Relaxed structures: F-43m ZnSe(110) on C2 BaTi2O5(10-1)

3 cells of ZnSe(110) on 1 of BaTi2O5(10-1), with [1-10] along [010]; the film is strained by +2.6% and −1.9% in the plane and −0.6% along its normal. The learned potential PET-MAD placed the film on the substrate, for up to three pairs of terminations. DFT then relaxed up to 6 Å on each side of the interface, with the rest of the substrate held and the rest of the film rigid, and the same atoms of each slab alone.

The interface (15 Ba, 75 O, 30 Se, 30 Ti and 30 Zn atoms), relaxed in r2SCAN+rVV10:
180
Lattice="3.9172 0 0 0 17.3775 0 0 0 56" pbc="T T F"
O 0.073 0.146 6.907
O 2.093 15.557 7.726
O 1.999 10.411 7.828
Ti 3.818 15.978 8.083
Ti 0.028 1.39 8.153
O 1.991 1.862 8.185
O 1.991 7.493 8.38
Ba 1.997 12.821 8.39
Ti 1.998 9.161 8.992
O 0.033 3.143 9.333
O 3.871 0.004 9.355
O 0.096 14.669 9.463
Ba 0.021 6.356 9.55
O 0.037 9.169 9.621
Ti 1.982 3.021 9.832
O 0.049 11.978 9.846
O 2.007 4.58 10.868
O 1.998 10.141 10.991
Ti 0.074 10.519 10.967
Ba 1.938 16.492 10.998
O 1.97 1.849 11.079
O 2.047 13.602 11.109
Ti 3.847 13.428 11.159
O 1.989 7.333 11.262
O 0.035 11.919 12.385
O 0.065 5.65 12.473
Ti 1.854 5.734 12.46
Ti 2.014 8.616 12.546
O 0.014 0.026 12.564
O 0.042 9.119 12.555
O 0.069 14.714 12.64
Ba 3.914 2.747 12.743
O 1.989 7.284 13.751
Ti 0.032 16.192 13.784
O 1.993 10.225 13.913
O 2.002 4.535 14.031
Ba 1.969 13.223 14.031
O 1.993 16.222 14.149
O 1.989 1.785 14.311
Ti 0.032 10.255 14.278
Ba 0.003 6.37 15.363
O 0.051 11.76 15.4
Ti 2.005 0.435 15.506
O 0.022 9.047 15.515
O 0.038 17.337 15.493
Ti 1.871 3.337 15.553
O 0.059 3.386 15.587
O 0.028 14.571 15.638
O 1.987 1.675 16.877
O 2.018 12.861 16.928
O 1.981 7.199 17
Ti 3.829 12.91 16.962
Ti 0.046 15.811 17.009
O 1.997 16.287 17.022
O 2.009 4.486 17.115
Ba 1.961 9.876 17.152
Ti 1.99 5.991 18.237
O 0.03 14.461 18.204
O 0.035 0.025 18.366
Ba 0.01 3.023 18.484
O 0.044 11.712 18.484
O 0.035 6.021 18.602
Ti 1.99 0.055 18.73
O 0.03 8.962 18.764
Ba 1.961 13.547 19.816
O 2.009 1.56 19.853
O 1.997 7.136 19.946
Ti 0.046 7.613 19.959
Ti 3.829 10.514 20.005
O 2.018 10.563 20.04
O 1.981 16.224 19.968
O 1.987 4.371 20.09
O 0.028 8.853 21.33
O 0.059 2.66 21.381
Ti 1.871 2.709 21.415
Ti 2.005 5.611 21.461
O 0.038 6.087 21.475
O 0.022 14.377 21.453
O 0.051 11.664 21.568
Ba 0.003 17.053 21.605
O 1.989 4.261 22.657
Ti 0.032 13.168 22.69
O 1.993 7.202 22.819
O 2.002 1.512 22.937
Ba 1.969 10.2 22.937
O 1.993 13.199 23.054
Ti 0.032 7.232 23.183
O 1.989 16.139 23.217
Ba 0.004 3.311 24.228
O 0.053 8.719 24.319
O 0.022 6.018 24.404
O 0.039 14.297 24.418
Ti 2.006 14.8 24.416
Ti 1.867 0.315 24.501
O 0.068 0.393 24.515
O 0.026 11.511 24.587
O 1.992 16.085 25.709
Ti 3.825 9.949 25.825
O 1.979 4.191 25.852
O 2.025 9.824 25.857
Ba 1.963 6.883 25.982
Ti 0.059 12.841 25.982
O 1.996 13.273 25.987
O 2.007 1.457 26.121
Ti 1.991 3.054 27.127
O 0.035 11.423 27.137
O 0.048 8.699 27.42
O 0.034 14.226 27.352
Ba 0.021 17.119 27.386
O 0.036 2.951 27.599
O 0.009 5.974 27.622
Ti 1.994 14.253 27.907
O 1.988 15.884 28.491
Ba 1.971 10.519 28.667
O 1.99 4.211 28.763
Ti 3.889 7.404 28.814
Ti 0.067 4.591 28.914
O 2.005 7.629 29.082
O 1.991 13.056 29.23
O 0.068 5.953 30.103
Se 0.019 2.986 31.131
Se 0.025 9.154 31.117
Zn 1.99 13.826 31.054
Se 0.032 15.19 31.082
Zn 1.971 7.624 31.157
Zn 1.977 1.835 31.764
Se 1.991 12.043 32.948
Zn 0.031 4.663 32.999
Se 1.99 6.11 33.037
Zn 0.033 10.616 33.142
Zn 0.03 16.126 33.208
Se 1.988 0.216 33.408
Zn 1.99 13.306 35.049
Se 0.032 3.297 35.075
Zn 1.991 7.568 35.071
Se 0.033 9.051 35.055
Zn 1.99 1.85 35.197
Se 0.031 14.744 35.189
Se 1.991 0.343 37.088
Zn 0.032 4.674 37.088
Se 1.991 6.135 37.088
Zn 0.032 10.466 37.088
Se 1.991 11.928 37.088
Zn 0.032 16.259 37.088
Zn 1.991 1.777 39.071
Se 0.032 3.239 39.071
Zn 1.991 7.57 39.071
Se 0.032 9.031 39.071
Zn 1.991 13.362 39.071
Se 0.032 14.824 39.071
Se 1.991 0.343 41.054
Zn 0.032 4.674 41.054
Se 1.991 6.135 41.054
Zn 0.032 10.466 41.054
Se 1.991 11.928 41.054
Zn 0.032 16.259 41.054
Zn 1.991 1.777 43.037
Se 0.032 3.239 43.037
Zn 1.991 7.57 43.037
Se 0.032 9.031 43.037
Zn 1.991 13.362 43.037
Se 0.032 14.824 43.037
Se 1.992 0.36 45.036
Zn 0.035 4.685 44.992
Se 1.992 6.153 45.036
Zn 0.035 10.478 44.992
Se 1.992 11.945 45.036
Zn 0.035 16.27 44.992
Se 0.033 3.235 46.98
Se 0.033 9.027 46.98
Se 0.033 14.82 46.98
Zn 1.993 1.768 47.08
Zn 1.993 7.561 47.08
Zn 1.993 13.353 47.08
Zn 0.029 5.088 48.484
Zn 0.029 10.881 48.484
Zn 0.029 16.673 48.484
Se 1.99 0.459 49.127
Se 1.99 6.251 49.127
Se 1.99 12.044 49.127

The strained slab of F-43m ZnSe(110) alone (30 Se and 30 Zn atoms), relaxed in r2SCAN+rVV10:
60
Lattice="3.9172 0 0 0 17.3775 0 0 0 32" pbc="T T F"
Se 0.033 3.356 6.935
Se 0.031 9.15 6.936
Se 0.031 14.942 6.936
Zn 1.99 2.199 7.581
Zn 1.99 7.994 7.583
Zn 1.989 13.785 7.582
Zn 0.035 4.67 8.98
Zn 0.035 10.462 8.981
Zn 0.035 16.254 8.98
Se 1.992 0.343 9.084
Se 1.991 6.136 9.085
Se 1.992 11.929 9.085
Se 0.034 3.263 11.026
Se 0.034 9.055 11.026
Se 0.034 14.847 11.026
Zn 1.993 1.795 11.071
Zn 1.994 7.588 11.071
Zn 1.993 13.38 11.071
Se 1.993 0.345 13.026
Zn 0.034 4.676 13.026
Se 1.993 6.138 13.026
Zn 0.034 10.469 13.026
Se 1.993 11.93 13.026
Zn 0.034 16.261 13.026
Zn 1.993 1.78 15.009
Se 0.034 3.242 15.009
Zn 1.993 7.573 15.009
Se 0.034 9.034 15.009
Zn 1.993 13.365 15.009
Se 0.034 14.827 15.009
Se 1.993 0.345 16.992
Zn 0.034 4.676 16.992
Se 1.993 6.138 16.992
Zn 0.034 10.469 16.992
Se 1.993 11.93 16.992
Zn 0.034 16.261 16.992
Zn 1.993 1.78 18.975
Se 0.034 3.242 18.975
Zn 1.993 7.573 18.975
Se 0.034 9.034 18.975
Zn 1.993 13.365 18.975
Se 0.034 14.827 18.975
Zn 0.036 4.688 20.929
Zn 0.036 10.48 20.929
Zn 0.036 16.273 20.929
Se 1.994 0.363 20.974
Se 1.994 6.155 20.974
Se 1.994 11.948 20.974
Se 0.035 3.238 22.917
Se 0.035 9.03 22.917
Se 0.035 14.822 22.917
Zn 1.995 1.771 23.018
Zn 1.995 7.563 23.018
Zn 1.995 13.356 23.018
Zn 0.031 5.091 24.422
Zn 0.031 10.883 24.422
Zn 0.031 16.676 24.422
Se 1.991 0.462 25.065
Se 1.991 6.254 25.065
Se 1.991 12.047 25.065

The interface (15 Ba, 75 O, 30 Se, 30 Ti and 30 Zn atoms), relaxed in r2SCAN+rVV10:
180
Lattice="3.9172 0 0 0 17.3775 0 0 0 56" pbc="T T F"
O 0.098 6.058 6.736
O 0.053 0.104 7.009
Ti 1.947 6.056 7.175
O 2.076 15.549 7.869
O 1.993 10.419 8.034
Ti 3.826 16.033 8.152
Ti 0.029 1.427 8.27
O 1.986 1.82 8.251
O 1.995 7.51 8.31
O 1.99 4.814 8.381
Ba 1.979 12.902 8.574
Ti 1.995 9.185 9.169
O 3.883 0.011 9.447
O 0.028 3.038 9.472
O 0.077 14.66 9.645
O 0.035 9.151 9.725
Ti 1.986 3.111 9.839
Ba 0.007 6.177 9.857
O 0.035 11.989 9.976
O 1.975 1.896 11.097
O 2.011 4.546 11.121
O 1.995 10.161 11.078
Ti 0.054 10.58 11.139
Ba 1.947 16.588 11.083
Ti 3.84 13.51 11.248
O 2.032 13.584 11.248
O 1.985 7.373 11.355
O 0.028 11.876 12.536
O 0.059 5.683 12.587
Ti 1.871 5.732 12.621
O 0.022 0.022 12.659
Ti 2.005 8.634 12.668
O 0.038 9.11 12.681
Ba 0.003 2.699 12.811
O 0.051 14.687 12.774
O 1.989 7.284 13.863
Ti 0.032 16.192 13.896
O 1.993 10.225 14.025
O 2.002 4.535 14.143
Ba 1.969 13.223 14.143
O 1.993 16.222 14.261
O 1.989 1.785 14.423
Ti 0.032 10.255 14.389
Ba 0.003 6.37 15.474
O 0.051 11.76 15.512
Ti 2.005 0.435 15.618
O 0.022 9.047 15.627
O 0.038 17.337 15.605
Ti 1.871 3.337 15.664
O 0.059 3.386 15.699
O 0.028 14.571 15.749
O 1.987 1.675 16.989
O 2.018 12.861 17.04
O 1.981 7.199 17.112
Ti 3.829 12.91 17.074
Ti 0.046 15.811 17.12
O 1.997 16.287 17.134
O 2.009 4.486 17.227
Ba 1.961 9.876 17.264
Ti 1.99 5.991 18.349
O 0.03 14.461 18.316
O 0.035 0.025 18.478
Ba 0.01 3.023 18.596
O 0.044 11.712 18.596
O 0.035 6.021 18.713
Ti 1.99 0.055 18.842
O 0.03 8.962 18.876
Ba 1.961 13.547 19.927
O 2.009 1.56 19.965
O 1.997 7.136 20.057
Ti 0.046 7.613 20.071
Ti 3.829 10.514 20.117
O 1.981 16.224 20.08
O 1.987 4.371 20.202
O 2.018 10.563 20.152
O 0.028 8.853 21.442
O 0.059 2.66 21.492
Ti 1.871 2.709 21.527
Ti 2.005 5.611 21.573
O 0.038 6.087 21.587
O 0.022 14.377 21.564
O 0.051 11.664 21.68
Ba 0.003 17.053 21.717
O 1.989 4.261 22.768
Ti 0.032 13.168 22.802
O 1.993 7.202 22.931
O 2.002 1.512 23.048
Ba 1.969 10.2 23.048
O 1.993 13.199 23.166
Ti 0.032 7.232 23.295
O 1.989 16.139 23.329
Ba 0.005 3.357 24.313
O 0.038 8.772 24.309
O 0.035 14.341 24.517
Ti 2.004 14.758 24.53
Ti 1.865 0.267 24.569
O 0.068 0.41 24.625
O 0.027 6.073 24.596
O 0.032 11.629 24.61
O 2.001 9.874 25.844
O 1.987 16.074 25.811
Ti 3.877 9.848 25.904
O 1.979 4.115 26.049
Ti 0.04 12.793 26.037
O 1.992 13.291 26.087
O 2.004 1.375 26.278
Ba 1.975 6.857 26.331
Ti 1.986 2.903 27.247
O 0.026 11.404 27.209
O 0.034 8.701 27.31
Ba 0.019 16.989 27.441
O 0.03 14.216 27.486
O 0.029 2.829 27.732
O 0.024 5.722 28.006
Ti 1.987 14.203 28.04
Ba 1.967 10.342 28.543
O 1.985 15.82 28.678
Ti 0.027 4.335 28.933
O 1.987 3.903 29.064
O 1.984 12.976 29.336
Se 0.027 17.031 31.107
Zn 1.981 12.612 31.186
Se 0.022 11.097 31.276
Se 0.028 5.433 31.375
Zn 1.986 0.75 31.786
Zn 1.986 6.646 31.922
Se 1.985 14.138 33.142
Zn 0.027 15.595 33.106
Zn 0.027 9.938 33.305
Se 1.987 2.562 33.355
Zn 0.028 3.962 33.369
Se 1.986 8.43 33.42
Zn 1.987 12.792 35.199
Se 0.028 16.995 35.218
Zn 1.987 1.063 35.339
Se 0.028 5.466 35.289
Zn 1.987 6.921 35.334
Se 0.028 11.312 35.31
Se 1.987 2.576 37.261
Zn 0.028 4.038 37.261
Se 1.987 8.369 37.261
Zn 0.028 9.83 37.261
Se 1.987 14.161 37.261
Zn 0.028 15.623 37.261
Zn 1.987 1.141 39.244
Se 0.028 5.472 39.244
Zn 1.987 6.934 39.244
Se 0.028 11.265 39.244
Zn 1.987 12.726 39.244
Se 0.028 17.057 39.244
Se 1.987 2.576 41.227
Zn 0.028 4.038 41.227
Se 1.987 8.369 41.227
Zn 0.028 9.83 41.227
Se 1.987 14.161 41.227
Zn 0.028 15.623 41.227
Zn 1.987 1.141 43.21
Se 0.028 5.472 43.21
Zn 1.987 6.934 43.21
Se 0.028 11.265 43.21
Zn 1.987 12.726 43.21
Se 0.028 17.057 43.21
Se 1.988 2.558 45.209
Zn 0.03 4.026 45.164
Se 1.988 8.351 45.209
Zn 0.03 9.819 45.164
Se 1.988 14.143 45.209
Zn 0.03 15.611 45.164
Se 0.028 5.476 47.153
Se 0.028 11.269 47.153
Se 0.028 17.061 47.153
Zn 1.989 1.151 47.253
Zn 1.989 6.943 47.253
Zn 1.989 12.736 47.253
Zn 0.025 3.623 48.657
Zn 0.025 9.416 48.657
Zn 0.025 15.208 48.657
Se 1.985 2.46 49.3
Se 1.985 8.252 49.3
Se 1.985 14.045 49.3

The interface (15 Ba, 75 O, 30 Se, 30 Ti and 30 Zn atoms), relaxed in r2SCAN+rVV10:
180
Lattice="3.9172 0 0 0 17.3775 0 0 0 56" pbc="T T F"
O 0.03 3.427 7.447
O 0.038 12.363 7.411
Ti 1.995 12.001 7.66
O 0.03 0.455 7.941
Ba 0.008 5.756 8.096
O 1.989 10.566 8.493
Ti 0.034 2.125 8.576
O 1.995 13.441 8.852
Ba 1.982 16.753 9.114
O 1.991 2.061 9.184
O 1.995 7.57 9.353
Ti 0.035 13.365 9.375
O 1.985 4.86 9.468
Ba 0.012 9.345 10.302
O 0.053 14.831 10.373
O 0.027 12.117 10.528
O 0.035 2.97 10.602
Ti 2.007 3.447 10.63
Ti 1.905 6.406 10.742
O 0.045 6.39 10.811
O 0.028 0.16 10.852
O 1.984 10.168 12.045
O 2.028 15.816 12.026
Ti 0.055 1.494 12.11
O 1.996 1.895 12.141
O 1.99 4.621 12.062
Ti 3.81 16.001 12.078
O 2 7.479 12.349
Ba 1.963 12.906 12.347
O 0.03 0.107 13.321
Ti 1.99 9.014 13.355
O 0.035 3.047 13.483
Ba 0.01 6.046 13.601
O 0.044 14.735 13.601
O 0.035 9.044 13.719
Ti 1.99 3.078 13.848
O 0.03 11.985 13.881
Ba 1.961 16.57 14.933
O 2.009 4.583 14.97
O 1.981 1.869 15.085
O 1.997 10.159 15.063
Ti 0.046 10.636 15.076
Ti 3.829 13.537 15.123
O 1.987 7.394 15.208
O 2.018 13.586 15.157
O 0.028 11.876 16.448
O 0.059 5.683 16.498
Ti 1.871 5.732 16.533
O 0.022 0.022 16.57
Ti 2.005 8.634 16.579
O 0.038 9.11 16.592
Ba 0.003 2.699 16.722
O 0.051 14.687 16.685
O 1.989 7.284 17.774
Ti 0.032 16.192 17.807
O 1.993 10.225 17.936
O 2.002 4.535 18.054
Ba 1.969 13.223 18.054
O 1.993 16.222 18.172
O 1.989 1.785 18.334
Ti 0.032 10.255 18.301
Ba 0.003 6.37 19.386
O 0.051 11.76 19.423
Ti 2.005 0.435 19.529
O 0.022 9.047 19.538
O 0.038 17.337 19.516
Ti 1.871 3.337 19.575
O 0.059 3.386 19.61
O 0.028 14.571 19.661
O 1.987 1.675 20.9
O 1.981 7.199 21.023
O 2.018 12.861 20.951
Ti 3.829 12.91 20.985
Ti 0.046 15.811 21.032
O 1.997 16.287 21.045
O 2.009 4.486 21.138
Ba 1.961 9.876 21.175
O 0.03 14.461 22.227
Ti 1.99 5.991 22.26
O 0.035 0.025 22.389
Ba 0.01 3.023 22.507
O 0.044 11.712 22.507
O 0.035 6.021 22.625
Ti 1.99 0.055 22.753
O 0.03 8.962 22.787
Ba 1.961 13.547 23.839
O 2.009 1.56 23.876
O 1.997 7.136 23.969
Ti 0.046 7.613 23.982
Ti 3.829 10.514 24.028
O 2.025 10.572 24.046
O 1.981 16.224 23.991
O 1.985 4.362 24.155
O 0.03 8.884 25.296
O 0.062 2.66 25.403
Ti 1.865 2.759 25.385
O 0.024 14.371 25.515
Ti 2.01 5.655 25.553
O 0.036 6.102 25.598
O 0.05 11.7 25.568
Ba 0.028 17.043 25.572
O 1.993 4.246 26.699
Ti 0.029 13.163 26.748
Ba 1.955 10.103 26.88
O 1.995 1.531 26.952
O 1.991 7.065 26.954
O 1.994 13.222 27.183
O 2.001 16.155 27.211
Ti 0.034 7.049 27.483
Ba 0.017 3.253 28.18
O 0.024 8.706 28.265
Ti 2.027 0.225 28.378
O 0.037 14.409 28.418
O 0.066 11.429 28.456
Ti 1.99 14.804 28.538
O 0.026 0.432 28.583
O 0.03 5.799 28.688
Ti 3.789 10.004 29.641
O 2.056 10.132 29.733
O 1.976 16.206 29.687
Zn 0.062 12.829 29.772
Se 1.992 1.933 30.613
Zn 0.044 0.384 30.699
Zn 0.026 6.141 30.713
Se 1.985 7.413 30.808
Se 2.018 13.249 30.918
Se 0.049 10.328 32.45
Se 0.037 4.571 32.605
Se 0.04 16.279 32.588
Zn 2.005 8.898 32.689
Zn 1.999 14.854 32.703
Zn 1.996 3.199 32.754
Zn 0.034 11.785 34.471
Zn 0.04 0.258 34.615
Se 1.998 1.686 34.62
Zn 0.041 6.048 34.587
Se 1.994 13.289 34.585
Se 1.999 7.466 34.655
Zn 1.998 3.145 36.565
Se 0.039 4.606 36.565
Zn 1.998 8.937 36.565
Se 0.039 10.399 36.565
Zn 1.998 14.73 36.565
Se 0.039 16.191 36.565
Zn 0.039 0.249 38.548
Se 1.997 1.71 38.548
Zn 0.039 6.041 38.548
Se 1.997 7.503 38.548
Zn 0.039 11.834 38.548
Se 1.997 13.295 38.548
Zn 1.998 3.145 40.531
Se 0.039 4.606 40.531
Zn 1.998 8.937 40.531
Se 0.039 10.399 40.531
Zn 1.998 14.73 40.531
Se 0.039 16.191 40.531
Zn 0.039 0.249 42.514
Se 1.997 1.71 42.514
Zn 0.039 6.041 42.514
Se 1.997 7.503 42.514
Zn 0.039 11.834 42.514
Se 1.997 13.295 42.514
Zn 2 3.156 44.468
Se 0.04 4.624 44.513
Zn 2 8.949 44.468
Se 0.04 10.416 44.513
Zn 2 14.741 44.468
Se 0.04 16.209 44.513
Se 1.998 1.706 46.457
Se 1.998 7.499 46.457
Se 1.998 13.291 46.457
Zn 0.041 0.239 46.557
Zn 0.041 6.032 46.557
Zn 0.041 11.824 46.557
Zn 1.994 3.559 47.961
Zn 1.994 9.352 47.961
Zn 1.994 15.144 47.961
Se 0.037 4.723 48.604
Se 0.037 10.515 48.604
Se 0.037 16.308 48.604
